Relaxed crystal structures

SnSb2O7 (Cmmm), relaxed in r2SCAN+rVV10:
{"group": "Cmmm", "cell": {"a": 6.125, "b": 11.865, "c": 3.783}, "sites": [["Sn", "2a", 0, 0, 0], ["Sb", "4i", 0, 0.2747, 0], ["O", "2d", 0, 0, 0.5], ["O", "4j", 0, 0.2987, 0.5], ["O", "8p", 0.2117, 0.1435, 0]]}

SnSb2O7 (C2/c), relaxed in r2SCAN+rVV10:
{"group": "C2/c", "cell": {"a": 17.536, "b": 4.801, "c": 5.495, "beta": 91.78}, "sites": [["Sn", "4c", 0.25, 0.25, 0], ["Sb", "8f", 0.4035, 0.2582, 0.6936], ["O", "8f", 0.2923, 0.594, 0.1874], ["O", "8f", 0.3575, 0.0652, -0.0078], ["O", "8f", 0.428, 0.5797, 0.8894], ["O", "4e", 0, 0.4242, 0.25]]}

SnSb2O7 (Pnna), relaxed in r2SCAN+rVV10:
{"group": "Pnna", "cell": {"a": 5.547, "b": 17.62, "c": 4.762}, "sites": [["Sn", "4d", 0.018, 0.25, 0.25], ["Sb", "8e", 0.6998, 0.4045, 0.2613], ["O", "8e", 0.2283, 0.2983, 0.5442], ["O", "8e", 0.9835, 0.3543, 0.0446], ["O", "8e", 0.9035, 0.4329, 0.5693], ["O", "4c", 0.25, 0, 0.5699]]}

SnSb2O7 (C2221), relaxed in r2SCAN+rVV10:
{"group": "C222_1", "cell": {"a": 4.764, "b": 20.928, "c": 4.647}, "sites": [["Sb", "4b", 0, 0.56, 0.25], ["Sn", "4b", 0, 0.7127, 0.25], ["Sb", "4b", 0, 0.8687, 0.25], ["O", "4a", 0.6823, 0, 0], ["O", "8c", 0.8172, 0.0712, 0.5086], ["O", "8c", 0.3226, 0.1383, 0.4701], ["O", "8c", 0.8249, 0.2101, 0.546]]}

SnSb2O7 (C2/c), relaxed in r2SCAN+rVV10:
{"group": "C2/c", "cell": {"a": 4.784, "b": 20.955, "c": 9.255, "beta": 90.08}, "sites": [["Sn", "4a", 0, 0, 0], ["Sn", "4e", 0, 0.574, 0.25], ["Sb", "8f", -0.01, 0.1541, 0.0019], ["Sb", "4e", 0, 0.4184, 0.25], ["Sb", "4e", 0, 0.7261, 0.25], ["O", "8f", 0.8236, 0.7865, 0.1212], ["O", "8f", 0.3161, 0.858, 0.1319], ["O", "8f", 0.8118, 0.9237, 0.1012], ["O", "8f", 0.325, 0.996, 0.1482], ["O", "8f", 0.8378, 0.0751, 0.111], ["O", "8f", 0.3257, 0.1482, 0.1367], ["O", "8f", 0.8204, 0.2153, 0.1256]]}

SnSb2O7 (P21/c), relaxed in r2SCAN+rVV10:
{"group": "P2_1/n", "cell": {"a": 7.712, "b": 4.62, "c": 13.049, "beta": 93.87}, "sites": [["Sb", "4e", 0.0928, 0.0095, 0.6777], ["Sn", "4e", 0.0028, 0.5058, 0.8774], ["Sb", "4e", 0.6958, 0.0017, 0.9629], ["O", "4e", 0.9665, 0.7913, 0.7685], ["O", "4e", 0.3189, 0.7849, 0.7063], ["O", "4e", 0.6057, 0.7492, 0.8534], ["O", "4e", 0.2506, 0.7269, 0.9153], ["O", "4e", 0.6942, 0.7387, 0.6298], ["O", "4e", 0.8971, 0.7423, 0.9938], ["O", "4e", 0.0395, 0.7219, 0.5579]]}

SnSb2O7 (P21/c), relaxed in r2SCAN+rVV10:
{"group": "P2_1/c", "cell": {"a": 35.158, "b": 4.792, "c": 5.503, "beta": 91.57}, "sites": [["Sn", "4e", 0.038, 0.0005, 0.8467], ["Sn", "4e", 0.1142, -0.0001, 0.5422], ["Sb", "4e", 0.1907, 0.0087, 0.2322], ["Sb", "4e", 0.287, 0.0103, 0.3432], ["Sb", "4e", 0.3648, 0.9896, 0.0401], ["Sb", "4e", 0.4611, 0.9896, 0.1516], ["O", "4e", 0.0154, 0.6816, 0.6459], ["O", "4e", 0.0606, 0.3209, 0.0458], ["O", "4e", 0.0916, 0.6777, 0.3422], ["O", "4e", 0.1353, 0.3415, 0.7283], ["O", "4e", 0.1677, 0.8137, 0.5303], ["O", "4e", 0.203, 0.3295, 0.4281], ["O", "4e", 0.2389, 0.8268, 0.2868], ["O", "4e", 0.2745, 0.3342, 0.1488], ["O", "4e", 0.3093, 0.8295, 0.0393], ["O", "4e", 0.3424, 0.1704, 0.344], ["O", "4e", 0.3773, 0.6655, 0.2344], ["O", "4e", 0.4129, 0.1716, 0.0958], ["O", "4e", 0.4486, 0.6655, 0.9573], ["O", "4e", 0.4834, 0.1704, 0.8476]]}

SnSb2O7 (C2221), relaxed in r2SCAN+rVV10:
{"group": "C222_1", "cell": {"a": 4.785, "b": 20.847, "c": 4.701}, "sites": [["Sb", "4b", 0, 0.5585, 0.25], ["Sb", "4b", 0, 0.7129, 0.25], ["Sn", "4b", 0, 0.8711, 0.25], ["O", "4a", 0.6903, 0, 0], ["O", "8c", 0.8079, 0.0704, 0.4995], ["O", "8c", 0.3268, 0.1431, 0.4614], ["O", "8c", 0.8184, 0.215, 0.5427]]}

SnSb2O7 (Pnma), relaxed in r2SCAN+rVV10:
{"group": "Pnma", "cell": {"a": 5.493, "b": 17.664, "c": 4.806}, "sites": [["Sn", "4a", 0, 0, 0], ["Sb", "8d", 0.6792, 0.1523, 0.0069], ["O", "8d", 0.1822, 0.0413, 0.3467], ["O", "8d", 0.9818, 0.1073, 0.8161], ["O", "8d", 0.8718, 0.1741, 0.3298], ["O", "4c", 0.7183, 0.25, 0.833]]}
